Relaxed structures: amorphous SiO2/HfO2 with an oxide layer of 50% Nd and 50% Sm

Each slab has the added oxide between SiO2 below and HfO2 above. Learned potentials melted, quenched and relaxed it. DFT then relaxed only its middle, for up to 12 steps.

A slab (Hf24Nd4O108Si24Sm4), relaxed in r2SCAN:
164
Lattice="10.5 0 0 0 10.5 0 0 0 29" pbc="T T F"
O 3.771 7.743 5.029
O 9.585 5.311 5.133
O 9.933 0.17 5.307
O 9.465 2.635 5.256
O 1.26 6.575 5.306
O 5.697 9.625 5.31
O 1.648 9.165 5.407
O 7.476 1.032 5.67
Si 2.315 7.725 5.726
O 9.752 8.157 5.686
O 6.062 6.858 5.8
Si 5.131 8.196 5.816
Si 10.224 6.617 5.871
Si 9.016 1.282 6.024
O 4.958 1.707 6.006
Si 0.182 9.459 6.023
Si 6.038 0.501 6.133
Si 9.757 3.975 6.061
O 5.662 4.224 6.375
O 0.708 3.971 6.778
Si 4.71 3.021 6.944
O 3.136 3.356 6.973
Si 5.891 5.716 6.974
O 8.655 4.036 7.249
O 2.402 7.455 7.336
O 9.818 6.382 7.442
O 4.741 8.423 7.387
O 9.345 1.273 7.644
O 0.458 9.829 7.599
O 6.136 0.165 7.692
Si 1.774 3.389 7.843
O 4.539 5.926 7.866
O 7.151 5.95 7.963
Si 8.667 5.42 8.083
Si 3.788 7.325 8.143
O 1.317 1.88 8.274
Si 0.189 0.711 8.433
O 5.104 2.772 8.489
O 2.067 4.182 9.204
Si 6.245 10.418 9.273
O 8.911 5.35 9.702
O 3.575 7.841 9.685
O 6.823 3.988 9.812
O 7.21 9.191 9.819
O 4.734 10.176 9.825
O 6.815 1.303 9.887
Si 5.896 2.675 9.883
O 10.44 0.623 10.024
Si 3.54 9.293 10.451
O 2.071 9.933 10.495
Si 7.536 5.176 10.596
O 6.798 6.63 10.56
Si 1.96 3.572 10.713
O 2.224 1.972 10.836
Si 7.373 8.076 10.991
Si 1.208 0.718 11.085
O 0.487 3.824 11.233
O 5.124 2.667 11.263
O 3.077 4.377 11.579
O 8.873 7.865 11.629
O 3.85 9.258 12.071
O 7.652 4.747 12.161
O 6.348 8.453 12.217
O 0.625 0.757 12.585
Sm 9.643 3.923 12.809
Si 5.243 9.448 12.934
Si 3.312 4.58 13.141
O 5.894 0.367 13.169
Sm 6.106 2.584 13.175
Si 9.542 7.681 13.166
O 0.337 8.623 13.422
O 4.888 4.889 13.609
O 9.929 6.147 13.632
O 2.293 5.719 13.665
O 8.312 2.342 13.926
Nd 9.326 0.086 14.01
O 3.2 3.272 14.139
O 8.367 8.298 14.093
Nd 6.305 6.852 14.207
O 4.766 8.614 14.245
Nd 2.398 9.025 14.504
O 0.152 3.711 14.854
Hf 0.92 5.698 15.148
O 3.337 0.597 15.388
O 5.45 2.41 15.482
O 0.401 0.466 15.747
Sm 1.75 2.304 15.732
Hf 4.451 4.287 15.709
O 6.756 4.939 15.724
O 1.788 7.34 15.904
O 4.629 6.226 15.989
Nd 8.521 3.518 16.079
O 8.429 0.053 16.167
Si 4.588 1.207 16.229
O 6.747 7.774 16.244
O 2.423 4.579 16.271
O 9.866 5.487 16.63
O 5.537 0.047 16.741
Hf 7.117 9.497 17.122
Hf 6.292 6.104 17.411
O 3.877 2.087 17.463
Hf 10.005 0.594 17.59
O 0.721 2.285 17.849
Sm 2.888 6.214 17.788
O 8.527 2.127 17.916
O 4.902 4.528 17.886
O 7.714 4.738 18.349
O 4.8 7.335 18.27
O 7.886 7.292 18.344
O 0.816 6.986 18.45
Hf 9.522 6.028 18.474
O 8.723 9.817 18.604
O 0.902 10.023 18.654
Hf 4.255 3.073 19.248
O 6.231 9.654 19.176
O 2.595 4.361 19.257
Hf 8.139 3.136 19.588
O 9.965 4.46 19.601
Hf 1.04 3.075 19.682
Hf 0.956 8.463 19.739
Hf 4.754 8.487 19.799
Hf 7.89 8.578 19.879
O 6.178 2.568 19.993
O 2.81 7.791 20.124
O 2.758 2.002 20.229
O 9.763 2.004 20.296
O 9.666 7.536 20.282
O 6.255 7.361 20.385
O 0.994 3.363 21.906
O 4.499 3.362 21.9
O 7.998 3.363 21.903
O 0.999 8.614 21.916
O 4.501 8.615 21.916
O 8.002 8.617 21.918
O 0.998 0.836 22.104
O 4.498 0.835 22.103
O 7.998 0.836 22.111
O 1 6.088 22.104
O 4.5 6.088 22.099
O 7.999 6.091 22.105
Hf 2.748 1.952 22.387
Hf 6.248 1.951 22.388
Hf 9.748 1.954 22.392
Hf 2.75 7.205 22.397
Hf 6.249 7.206 22.396
Hf 9.75 7.206 22.398
Hf 0.998 4.617 23.49
Hf 4.498 4.615 23.485
Hf 7.997 4.615 23.488
Hf 0.998 9.87 23.499
Hf 4.498 9.87 23.5
Hf 7.998 9.868 23.503
O 2.748 0.519 23.921
O 6.245 0.517 23.924
O 9.749 0.519 23.925
O 2.749 3.324 23.856
O 6.247 3.321 23.857
O 9.745 3.323 23.863
O 2.75 5.764 23.918
O 6.246 5.763 23.918
O 9.748 5.764 23.918
O 2.748 8.576 23.87
O 6.25 8.573 23.872
O 9.751 8.576 23.874

A slab (Hf24Nd4O108Si24Sm4), relaxed in r2SCAN:
164
Lattice="10.5 0 0 0 10.5 0 0 0 30" pbc="T T F"
O 0.125 0.099 5.49
O 0.422 7.996 5.548
O 2.744 9.601 5.697
O 8.546 9.056 5.794
O 8.246 1.367 5.915
Si 1.164 9.407 5.956
O 7.656 3.997 6.099
O 8.871 6.288 6.058
Si 9.131 0.048 6.197
Si 9.46 7.758 6.278
O 4.395 0.877 6.647
O 6.388 6.367 6.634
O 4.925 8.612 6.712
Si 7.702 5.45 6.833
Si 7.792 2.586 6.904
Si 3.871 9.848 6.882
O 3.899 6.18 7.355
Si 5.206 7.167 7.395
O 3.931 3.467 7.458
O 6.352 2.299 7.558
O 1.158 9.436 7.568
Si 4.771 2.083 7.69
O 9.299 10.493 7.827
O 9.624 7.905 7.913
O 8.867 2.793 8.116
Si 3.706 4.853 8.29
O 7.91 5.144 8.439
Si 10.282 9.322 8.374
O 3.472 9.816 8.47
O 2.251 5.004 8.989
O 5.641 7.363 8.96
O 4.45 1.598 9.203
Si 8.786 3.986 9.227
O 10.311 4.401 9.531
O 4.816 4.945 9.496
Si 4.351 0.02 9.665
O 0.135 9.413 9.926
O 5.847 10.132 9.99
Si 5.5 6.274 10.142
Si 1.133 5.028 10.169
O 8.004 3.365 10.458
O 6.894 5.898 10.876
O 0.611 6.418 10.876
O 3.281 10.412 10.907
Nd 7.192 1.294 10.962
O 4.568 6.889 11.336
O 1.757 4.215 11.44
Si 10.165 9.644 11.448
O 9.103 0.278 11.583
Si 2.37 0.323 12.125
O 1.704 1.756 12.066
O 9.669 8.264 12.102
Si 10.296 6.78 12.243
O 1.113 9.783 12.35
O 5.457 1.12 12.42
Si 7.352 5.638 12.395
Si 1.18 3.206 12.565
O 10.067 3.312 12.584
O 8.918 5.993 12.6
Si 4.956 7.354 12.843
O 5.283 8.932 12.903
O 7.365 4.146 13.005
O 6.299 6.523 13.306
Si 4.952 10.462 13.343
Si 8.719 3.365 13.528
O 3.245 10.488 13.511
O 0.724 6.649 13.559
O 8.185 1.858 13.659
O 3.687 7.013 13.804
O 1.795 3.436 14.051
Sm 1.848 8.439 14.306
O 5.532 0.147 14.845
O 9.236 4.028 14.935
Sm 3.264 5.019 14.939
Sm 7.688 0.703 15.377
O 0.103 8.312 15.7
O 4.955 3.783 15.79
O 9.956 0.693 15.929
Nd 9.566 6.166 15.924
Nd 0.514 2.863 16.019
O 1.183 5.215 16.247
O 2.918 8.986 16.375
O 3.779 6.426 16.593
Nd 4.199 0.545 16.659
O 7.048 2.383 16.724
Si 6.251 3.849 16.721
O 7.23 5.154 16.725
O 8.114 9.163 16.78
O 2.324 1.803 16.887
Hf 10.025 9.618 17.043
Si 3.987 7.935 17.082
O 5.316 8.845 17.142
O 8.976 6.646 18.264
O 5.919 0.503 18.422
O 0.64 3.497 18.364
O 5.93 3.819 18.396
Sm 2.011 5.583 18.393
O 0.758 7.75 18.454
Hf 6.972 9.163 18.536
O 0.673 0.079 18.552
O 8.535 0.439 18.586
O 3.276 3.688 18.701
O 3.497 7.687 18.674
O 3.261 0.251 18.831
O 8.515 3.712 18.802
O 6.342 7.254 18.812
Hf 2.044 2.076 18.923
Hf 7.373 5.506 18.874
Hf 7.291 2.067 18.961
Hf 1.979 9.118 19.285
O 0.555 5.521 20.147
Hf 9.901 7.245 20.07
Hf 9.827 0.278 20.217
Hf 9.989 3.78 20.16
Hf 4.6 3.865 20.198
O 8.529 8.915 20.193
Hf 4.705 0.374 20.263
Hf 4.837 7.246 20.278
O 5.793 9.174 20.294
O 0.548 1.966 20.379
O 5.832 2.129 20.386
O 5.892 5.44 20.396
O 3.395 5.648 20.573
O 8.558 5.611 20.639
O 8.514 1.958 20.674
O 3.288 2.054 20.67
O 0.548 9.062 20.665
O 3.332 9.041 20.769
O 4.434 0.296 22.312
O 9.687 0.297 22.324
O 4.435 3.803 22.317
O 9.686 3.799 22.325
O 4.434 7.295 22.314
O 9.687 7.294 22.324
O 1.908 0.296 22.51
O 7.159 0.297 22.514
O 1.905 3.799 22.504
O 7.16 3.798 22.514
O 1.904 7.293 22.51
O 7.158 7.297 22.516
Hf 3.024 2.049 22.792
Hf 8.277 2.047 22.804
Hf 3.025 5.547 22.797
Hf 8.277 5.549 22.808
Hf 3.022 9.045 22.794
Hf 8.275 9.047 22.806
Hf 0.442 0.295 23.905
Hf 5.685 0.296 23.898
Hf 0.443 3.796 23.905
Hf 5.689 3.797 23.901
Hf 0.44 7.294 23.908
Hf 5.684 7.296 23.902
O 1.589 2.049 24.321
O 4.392 2.048 24.266
O 6.833 2.047 24.326
O 9.646 2.047 24.279
O 1.589 5.542 24.328
O 6.832 5.545 24.33
O 4.39 5.556 24.275
O 9.644 5.553 24.284
O 1.59 9.044 24.327
O 4.391 9.048 24.267
O 6.833 9.047 24.33
O 9.648 9.048 24.277

A slab (Hf24Nd4O108Si24Sm4), relaxed in r2SCAN:
164
Lattice="10.5 0 0 0 10.5 0 0 0 29" pbc="T T F"
O 7.008 1.477 5.071
O 7.602 4.289 5.104
O 7.91 9.407 5.156
O 3.692 1.853 5.271
O 8.846 6.849 5.329
O 3.615 4.779 5.372
O 2.352 7.379 5.447
O 5.194 10.15 5.475
O 0.074 8.82 5.68
Si 6.789 10.482 5.715
Si 7.038 2.917 5.841
O 2.514 9.981 5.773
Si 9.007 8.393 5.882
Si 3.836 0.393 6.025
Si 3.943 3.288 6.026
Si 7.943 5.652 5.976
Si 2.973 6.073 6.194
Si 1.629 8.667 6.168
O 6.534 6.389 6.289
O 5.534 3.272 6.382
O 1.665 5.462 6.945
O 8.116 2.613 7.007
O 4.109 6.675 7.2
O 2.869 3.189 7.255
O 8.678 5.124 7.34
O 6.96 10.434 7.336
O 8.649 8.45 7.481
O 3.984 0.674 7.631
O 0.127 3.354 7.559
Si 5.672 6.67 7.62
Si 1.584 4.051 7.723
O 1.655 8.47 7.794
Si 9.042 3.619 7.855
O 6.181 8.06 8.316
Si 7.398 9.168 8.256
O 5.913 5.393 8.588
Si 3.654 0.554 9.211
O 8.438 3.803 9.326
O 1.676 4.233 9.333
Si 1.393 8.965 9.307
O 2.228 10.355 9.461
O 6.098 3.198 9.624
Si 6.98 4.56 9.605
O 10.358 9.342 9.63
O 7.743 9.511 9.787
O 3.756 2.025 9.902
O 4.723 10.19 10.129
O 1.818 7.761 10.292
Si 5.018 2.713 10.659
Si 9.154 9.478 10.694
O 0.355 2.391 10.793
Si 0.902 3.944 10.752
O 7.194 5.518 10.855
O 10.319 5.032 11.113
Sm 6.677 7.585 11.428
O 9.248 0.381 11.479
O 5.798 1.597 11.607
O 4.628 3.941 11.614
O 8.863 8.188 11.607
Si 5.032 0.146 11.683
O 3.397 6.316 11.811
Si 2.239 7.49 11.848
O 2.051 3.98 11.909
Si 10.412 1.411 12.005
O 2.965 8.897 12.25
Si 3.385 4.75 12.313
O 1.13 0.398 12.407
O 5.766 9.456 12.447
O 3.768 0.709 12.592
Sm 9.514 6.125 12.825
O 1.07 7.217 12.907
Si 2.472 10.281 13.013
O 9.935 2.243 13.277
O 7.158 6.842 13.423
O 3.686 4.566 13.857
Sm 5.471 2.488 14.213
O 8.825 4.499 14.191
Si 9.132 2.97 14.532
Sm 4.855 9.097 14.645
O 2.538 9.943 14.555
O 7.709 2.166 14.66
O 3.564 7.289 15.051
O 5.536 0.601 15.179
Hf 7.49 6.857 15.346
O 9.465 6.957 15.291
Nd 1.226 8.061 15.322
O 6.94 8.699 15.567
Hf 3.564 5.404 15.708
O 9.971 2.637 15.889
O 4.773 3.538 15.938
Nd 8.024 0.231 15.967
O 1.646 5.736 16.054
O 10.286 9.827 16.15
O 5.758 6.136 16.26
O 1.429 8.207 17.69
O 3.704 5.011 17.843
Nd 0.068 6.095 17.769
O 6.628 0.636 17.857
Hf 10.276 2.659 17.889
O 8.997 4.313 17.887
O 9.128 0.913 17.971
Nd 5.184 2.737 18.005
O 4.083 8.169 18.018
O 4.01 0.716 18.135
O 9.302 8.142 18.08
Hf 0.105 9.767 18.127
Hf 5.242 6.403 18.211
O 1.185 1.22 18.308
O 6.586 7.885 18.447
O 1.16 3.985 18.518
Hf 5.371 9.694 18.611
O 6.346 4.951 18.87
Hf 2.606 8.033 19.479
Hf 2.687 0.876 19.585
Hf 7.9 0.957 19.612
Hf 8.032 4.319 19.638
Hf 2.666 4.711 19.584
O 1.486 6.362 19.641
O 6.814 2.618 19.69
Hf 8.147 8.13 19.661
O 1.516 9.688 19.765
O 3.605 2.807 19.909
O 9.377 2.665 19.991
O 8.935 6.221 20.032
O 4.07 6.34 20.053
O 4.024 9.718 20.144
O 6.766 9.797 20.055
O 9.336 9.806 20.058
O 2.836 1.015 21.742
O 8.086 0.998 21.741
O 2.837 4.509 21.735
O 8.086 4.499 21.736
O 2.836 8.017 21.739
O 8.086 8.001 21.739
O 0.115 1.008 21.937
O 5.365 1.006 21.934
O 0.115 4.506 21.937
O 5.365 4.506 21.931
O 0.113 8.011 21.939
O 5.365 8.009 21.933
Hf 4.25 2.757 22.22
Hf 9.501 2.755 22.223
Hf 4.253 6.258 22.217
Hf 9.503 6.255 22.222
Hf 4.249 9.758 22.224
Hf 9.499 9.758 22.226
Hf 1.586 1.011 23.329
Hf 6.835 1.001 23.326
Hf 1.591 4.508 23.323
Hf 6.838 4.501 23.321
Hf 1.588 8.011 23.326
Hf 6.836 8.002 23.324
O 8.13 2.75 23.694
O 2.884 2.764 23.697
O 5.689 2.754 23.748
O 8.135 6.245 23.694
O 0.446 6.26 23.748
O 2.886 6.261 23.689
O 5.693 6.255 23.745
O 8.13 9.746 23.7
O 2.881 9.762 23.699
O 0.44 2.76 23.753
O 0.438 9.763 23.755
O 5.688 9.754 23.752

A slab (Hf24Nd4O108Si24Sm4), relaxed in r2SCAN:
164
Lattice="10.5 0 0 0 10.5 0 0 0 29" pbc="T T F"
O 0.666 5.363 5.003
O 9.705 2.914 5.085
O 4.953 0.424 5.443
O 2.442 7.147 5.372
O 10.183 0.298 5.512
O 7.594 1.298 5.523
O 0.193 8.203 5.609
O 2.316 9.972 5.609
Si 10.303 4.247 5.818
Si 0.956 6.766 5.826
Si 9.18 1.547 5.861
O 4.221 5.457 5.851
O 5.508 2.968 5.979
Si 6.073 1.426 6.125
O 6.653 5.391 6.116
O 4.506 8.368 6.071
Si 0.749 9.684 6.075
Si 3.874 9.891 6.146
O 9.153 5.271 6.277
Si 3.725 6.947 6.308
Si 5.353 4.503 6.495
O 0.578 3.699 7.139
Si 7.882 5.614 7.122
O 0.909 6.389 7.425
O 9.308 1.839 7.46
O 6.154 0.969 7.691
O 0.769 9.697 7.708
O 3.804 10.355 7.71
O 7.91 7.113 7.772
O 3.369 6.848 7.905
O 5.13 4.514 8.117
Si 10.492 2.656 8.235
O 7.689 4.542 8.343
O 1.204 1.643 8.613
Si 2.011 6.292 8.611
Si 4.909 0.551 8.66
Si 0.993 0.024 9.107
Si 6.323 4.799 9.207
O 4.402 1.88 9.445
Si 7.851 7.276 9.364
O 2.275 5.081 9.615
O 1.488 7.516 9.561
O 9.989 3.224 9.683
O 6.649 6.261 9.845
O 9.373 6.975 9.797
O 7.557 8.783 9.778
O 5.309 10.011 9.796
O 10.337 9.593 9.906
Si 0.079 7.99 10.181
O 5.952 3.836 10.443
O 2.075 10.488 10.361
Si 4.709 2.761 10.756
Si 6.464 9.428 10.774
O 3.37 3.503 11.225
Si 2.34 4.727 11.215
Si 10.307 3.139 11.311
O 0.618 1.759 11.59
O 5.701 8.202 11.559
O 0.868 4.321 11.688
O 0.215 7.637 11.739
O 7.004 10.447 11.844
Si 1.622 0.514 11.862
O 5.337 2.125 12.069
O 9.043 3.359 12.278
O 2.888 5.823 12.289
O 2.892 0.664 12.841
O 0.652 9.996 12.77
Nd 6.907 3.645 12.943
O 6.572 5.916 12.864
Si 6.036 7.401 12.929
Si 0.49 8.411 13.08
Nd 5.308 0.275 13.387
Si 3.06 6.655 13.677
O 4.51 7.396 13.653
O 1.92 7.863 13.701
O 6.717 8.463 13.963
O 9.894 8.15 14.191
O 7.154 1.539 14.275
O 10.434 1.668 14.836
Nd 8.915 10.301 14.795
O 4.461 1.866 15.084
Nd 2.027 0.807 15.182
O 2.921 6.033 15.161
Sm 9.383 3.535 15.303
O 7.109 3.84 15.425
Sm 5.458 8.143 15.848
O 0.065 5.242 15.944
Sm 0.978 7.368 15.902
O 3.767 9.635 15.92
Hf 6.111 2.019 16.002
O 0.393 9.767 15.991
O 6.859 10.177 16.065
O 5.654 6.248 17.365
O 1.997 0.833 17.599
O 8.897 0.85 17.6
O 5.609 3.459 17.588
O 8.935 3.545 17.63
Sm 3.606 4.9 17.559
O 5.42 0.922 17.719
O 1.728 3.53 17.678
O 1.738 6.184 17.706
O 8.847 6.084 17.769
O 1.904 8.746 17.806
O 8.908 8.825 17.773
Hf 7.181 4.928 17.997
O 5.442 8.878 17.959
Hf 0.156 10.112 18.006
Hf 3.648 10.086 18.037
Hf 0.138 4.925 18.058
Hf 7.232 10.151 18.12
Hf 1.941 2.265 19.235
Hf 8.946 2.241 19.25
Hf 5.369 2.279 19.308
O 3.709 6.36 19.307
Hf 1.924 7.448 19.344
Hf 5.411 7.415 19.345
Hf 8.89 7.473 19.307
O 0.19 1.133 19.411
O 3.655 1.08 19.483
O 7.192 1.146 19.514
O 7.097 6.299 19.534
O 3.692 3.6 19.627
O 0.13 6.355 19.57
O 0.105 3.636 19.733
O 7.18 3.678 19.669
O 0.148 8.892 19.717
O 3.63 8.874 19.746
O 7.207 8.859 19.766
O 1.905 2.494 21.413
O 5.408 2.491 21.408
O 8.906 2.495 21.407
O 1.914 7.744 21.395
O 5.408 7.742 21.405
O 8.907 7.745 21.398
O 1.913 5.019 21.597
O 5.411 5.019 21.598
O 8.911 5.022 21.596
O 1.911 10.274 21.591
O 5.412 10.27 21.604
O 8.909 10.272 21.599
Hf 0.159 3.907 21.892
Hf 3.661 3.903 21.891
Hf 7.161 3.905 21.887
Hf 0.16 9.159 21.877
Hf 3.66 9.156 21.883
Hf 7.161 9.157 21.889
Hf 1.91 1.239 22.993
Hf 5.411 1.242 22.993
Hf 8.911 1.243 22.991
Hf 1.913 6.496 22.981
Hf 5.412 6.49 22.988
Hf 8.912 6.495 22.983
O 0.162 7.79 23.348
O 0.163 0.095 23.409
O 3.657 0.093 23.412
O 7.163 0.093 23.419
O 0.154 2.539 23.369
O 3.66 2.535 23.367
O 7.158 2.536 23.362
O 3.663 5.345 23.413
O 7.162 5.343 23.412
O 0.162 5.35 23.411
O 3.655 7.788 23.358
O 7.164 7.785 23.361

A slab (Hf24Nd4O108Si24Sm4), relaxed in r2SCAN:
164
Lattice="10.5 0 0 0 10.5 0 0 0 30" pbc="T T F"
O 6.724 8.22 5.347
O 9.567 7.525 5.369
O 1.742 6.793 5.824
O 4.538 7.1 5.868
Si 8.147 7.855 6.137
Si 0.199 6.823 6.347
Si 5.357 8.448 6.286
O 7.968 3.675 6.517
O 10.166 5.298 6.596
Si 3.17 6.574 6.597
O 4.016 9.436 6.628
O 6.979 1.038 6.809
O 5.403 3.307 6.797
O 3.407 5.007 6.848
O 8.493 9.266 6.919
O 7.877 6.436 6.981
Si 6.842 2.643 7.145
Si 8.683 5.002 7.203
O 6.141 8.973 7.643
Si 7.304 10.127 7.63
O 0.11 7.643 7.749
Si 4.506 4.257 7.764
O 3.148 7.397 8.001
Si 3.329 9.028 8.076
O 1.824 9.548 8.326
O 5.345 5.358 8.677
O 6.963 2.756 8.755
O 3.683 3.305 8.775
O 8.854 4.557 8.776
Si 0.592 8.653 8.913
O 7.638 0.006 9.157
O 9.391 1.949 9.402
O 4.172 9.455 9.392
O 10.077 9.801 9.396
Si 8.319 3.207 9.538
Si 9.024 0.395 9.89
O 0.977 7.832 10.234
Si 5.304 5.696 10.307
Si 3.706 3.146 10.393
O 4.438 7.074 10.724
Si 4.679 8.73 10.729
O 4.013 1.626 10.905
O 2.249 3.571 10.911
O 4.675 4.345 10.958
O 6.72 5.976 11.006
O 7.869 3.404 11.052
O 8.991 7.126 11.065
O 0.521 5.509 11.202
O 6.132 9.146 11.174
Si 0.077 7.042 11.308
O 8.956 0.26 11.507
O 3.623 9.394 11.822
Si 1.506 4.485 11.994
Si 3.606 0.566 12.115
Si 7.848 6.499 12.064
O 2.162 0.868 12.679
Si 7.798 3.603 12.68
O 0.335 7.767 12.745
O 0.531 3.451 12.783
O 8.484 5.153 12.837
Sm 0.007 1.274 12.908
Nd 7.184 9.855 12.95
O 2.237 5.385 13.114
O 7.418 7.599 13.146
O 4.885 0.699 13.161
O 8.611 2.372 13.313
O 6.347 3.743 13.357
Nd 3.558 7.327 13.682
Si 0.348 8.116 14.331
O 10.139 9.668 14.511
Sm 0.069 4.762 14.55
O 4.614 9.104 14.678
Si 4.859 0.193 14.762
O 1.847 8.116 14.818
O 9.977 6.998 15.134
O 6.431 0.366 15.187
O 4.675 6.102 15.324
O 8.747 3.869 15.535
Nd 5.813 3.982 15.469
O 3.958 1.24 15.605
O 1.565 3.611 15.649
O 9.059 1.043 16.024
Si 10.304 10.447 16.006
O 1.158 0.746 16.089
Si 8.778 2.622 16.541
Hf 2.468 2.252 16.585
O 6.793 8.353 16.774
O 6.867 5.655 16.862
Hf 5.245 7.072 16.937
Sm 8.631 7.124 16.971
O 10.051 9.266 17.094
O 7.256 2.553 17.171
O 4.059 3.488 17.262
Nd 6.922 0.054 17.463
O 3.764 8.282 17.474
O 9.915 2.959 17.634
O 1.948 2.534 18.618
O 4.98 0.476 18.744
Sm 7.046 4.374 18.74
O 9.213 5.574 18.725
O 4.912 5.77 18.721
O 8.885 0.425 18.889
O 1.784 5.127 19.047
O 1.771 10.173 19.046
O 8.636 8.155 19.144
Hf 3.769 9.319 19.097
Hf 0.051 3.906 19.229
Hf 3.591 3.953 19.154
Hf 10.285 9.461 19.174
O 5.599 8.416 19.58
O 5.505 3.193 19.739
O 8.557 3.294 19.96
O 0.34 7.795 20.262
Hf 1.849 1.271 20.407
Hf 8.994 6.675 20.419
O 3.253 7.807 20.372
Hf 5.166 1.422 20.541
Hf 5.146 6.776 20.481
Hf 8.863 1.479 20.581
O 0.278 2.515 20.646
Hf 1.818 6.456 20.567
O 3.367 2.561 20.682
O 7.066 5.887 20.734
O 10.465 0.04 20.975
O 3.586 0.059 21.003
O 7.02 0.617 20.98
O 0.016 5.319 21.013
O 3.587 5.32 21.001
O 1.787 1.321 22.66
O 5.299 1.322 22.657
O 8.792 1.327 22.657
O 1.796 6.57 22.652
O 5.291 6.572 22.654
O 8.791 6.575 22.651
O 1.793 4.041 22.848
O 5.292 4.043 22.844
O 1.79 9.293 22.849
O 8.791 9.298 22.848
O 8.792 4.048 22.852
O 5.292 9.294 22.853
Hf 0.043 5.159 23.134
Hf 3.542 5.159 23.135
Hf 7.041 5.161 23.134
Hf 0.041 10.413 23.141
Hf 3.541 10.407 23.14
Hf 7.041 10.413 23.142
Hf 1.791 2.574 24.242
Hf 5.293 2.575 24.239
Hf 8.792 2.575 24.243
Hf 1.79 7.82 24.238
Hf 5.291 7.822 24.241
Hf 8.79 7.825 24.236
O 0.039 1.279 24.617
O 3.544 1.278 24.609
O 7.046 1.28 24.617
O 0.044 6.529 24.606
O 3.542 6.526 24.61
O 7.04 6.529 24.609
O 0.043 3.722 24.666
O 3.542 3.72 24.665
O 7.039 3.723 24.663
O 0.039 8.97 24.665
O 3.538 8.969 24.668
O 7.042 8.971 24.666

A slab (Hf24Nd4O108Si24Sm4), relaxed in r2SCAN:
164
Lattice="10.5 0 0 0 10.5 0 0 0 29" pbc="T T F"
O 8.241 4.316 5.013
O 5.349 4.508 5.145
O 0.232 5.026 5.132
O 10.277 2.437 5.534
O 2.716 5.594 5.546
O 0.695 7.567 5.603
Si 9.689 3.949 5.718
Si 6.854 4.629 5.828
O 0.072 10.287 5.781
Si 1.188 6.043 5.95
O 8.18 1.117 5.975
O 2.595 9.152 5.962
Si 3.985 4.705 6.071
O 5.634 1.477 6.194
Si 9.772 1.103 6.333
O 3.477 3.138 6.31
O 6.851 6.189 6.337
Si 0.996 9.025 6.269
O 5.046 8.304 6.774
Si 7.044 1.832 6.889
Si 4.295 1.884 7.007
O 6.988 3.467 6.979
Si 3.743 9.258 7.111
O 3.729 0.395 7.324
O 9.613 4.097 7.346
O 4.532 5.652 7.322
Si 5.669 6.847 7.277
O 0.929 5.877 7.561
O 0.747 9.041 7.88
O 9.845 1.242 7.984
O 7.288 1.22 8.386
O 4.702 2.615 8.391
Si 10.188 5.199 8.384
O 3.22 8.6 8.504
O 8.946 6.193 8.669
O 6.398 7.083 8.702
Si 8.705 0.982 9.12
Si 1.79 9.172 9.139
O 2.087 0.186 9.571
Si 7.608 6.349 9.554
O 1.714 2.69 9.738
O 0.378 4.822 9.793
O 8.707 10.052 9.886
O 8.835 2.229 10.185
O 3.233 4.794 10.217
Sm 5.014 3.439 10.317
O 6.705 5.247 10.284
Si 1.775 4.191 10.362
O 1.254 8.51 10.498
Si 2.313 1.42 10.554
O 8.033 7.47 10.632
Si 7.881 9.067 10.942
O 6.31 9.324 10.994
Nd 5.209 7.31 11.114
O 3.735 1.74 11.179
Si 8.375 2.392 11.708
O 3.094 7.137 11.69
O 1.193 1.257 11.837
Si 1.617 7.669 11.853
O 7.053 3.289 11.967
O 1.456 3.96 12.02
O 0.344 6.734 12.081
O 8.039 0.967 12.303
O 8.673 9.059 12.402
Si 0.73 2.611 12.594
O 9.626 3.063 12.557
O 5.731 7.35 13.248
O 4.968 4.136 13.328
O 1.789 8.457 13.41
Si 8.569 10.339 13.354
Si 6.509 3.773 13.488
Sm 9.974 5.513 13.548
O 7.559 4.945 13.981
O 9.926 0.375 14.051
O 1.155 2.526 14.13
O 6.759 2.452 14.425
O 1.533 5.871 14.486
Sm 1.669 0.23 14.63
O 7.501 10.38 14.563
Nd 3.026 3.848 14.689
Si 2.086 7.38 14.69
Si 5.182 7.785 14.654
O 3.71 1.506 14.83
Hf 5.572 0.744 14.905
O 4.897 9.38 14.871
O 3.673 7.168 15.034
O 9.325 6.845 15.344
Nd 8.751 1.708 15.755
Hf 7.623 5.614 15.946
O 6.191 7.218 15.854
O 1.292 8.201 15.869
O 9.161 4.065 16.091
O 0.536 0.667 16.488
O 1.68 3.651 16.562
O 6.093 4.506 16.563
O 6.295 0.963 16.708
Hf 10.177 7.58 17.005
Hf 0.181 4.057 17.558
O 8.45 6.374 17.719
O 3.76 5.75 17.889
O 0.57 6.047 17.893
O 9.226 9.289 17.9
Nd 5.165 7.566 17.99
O 9.488 2.162 18.058
O 3.981 2.475 18.114
O 4.292 9.754 18.161
Hf 0.201 0.223 18.335
Hf 5.104 4.265 18.266
Hf 5.384 0.993 18.481
O 1.3 8.953 18.644
O 6.484 2.821 18.92
O 6.175 5.612 19.228
O 1.272 3.815 19.343
O 7.012 0.47 19.52
O 1.689 0.858 19.481
Sm 2.289 5.963 19.525
O 6.842 8.011 19.455
Hf 2.919 9.596 19.639
Hf 8.226 2.326 19.669
Hf 2.742 2.561 19.734
Hf 7.999 6.122 19.671
Hf 8.204 9.337 19.72
O 8.919 4.25 20.019
O 9.464 0.607 20.149
O 3.735 7.778 20.058
O 4.125 0.813 20.221
O 3.924 4.2 20.174
O 9.334 7.659 20.225
O 2.826 2.473 21.825
O 8.076 2.467 21.826
O 2.825 5.968 21.825
O 8.075 5.97 21.825
O 2.824 9.467 21.824
O 8.074 9.469 21.826
O 0.106 2.468 22.021
O 5.354 2.468 22.023
O 0.104 5.964 22.022
O 5.354 5.97 22.02
O 0.102 9.467 22.021
O 5.355 9.469 22.022
Hf 4.242 0.718 22.306
Hf 9.491 0.718 22.308
Hf 4.24 4.219 22.308
Hf 9.491 4.216 22.308
Hf 4.24 7.719 22.307
Hf 9.489 7.715 22.307
Hf 1.578 2.467 23.411
Hf 6.828 2.468 23.412
Hf 1.578 5.965 23.411
Hf 6.826 5.968 23.41
Hf 1.577 9.466 23.409
Hf 6.828 9.468 23.412
O 0.433 0.718 23.834
O 2.874 0.719 23.776
O 5.682 0.718 23.837
O 8.125 0.721 23.783
O 0.431 4.216 23.838
O 2.874 4.221 23.783
O 5.681 4.22 23.835
O 8.122 4.219 23.78
O 0.433 7.716 23.832
O 2.875 7.718 23.782
O 5.683 7.721 23.834
O 8.126 7.718 23.783
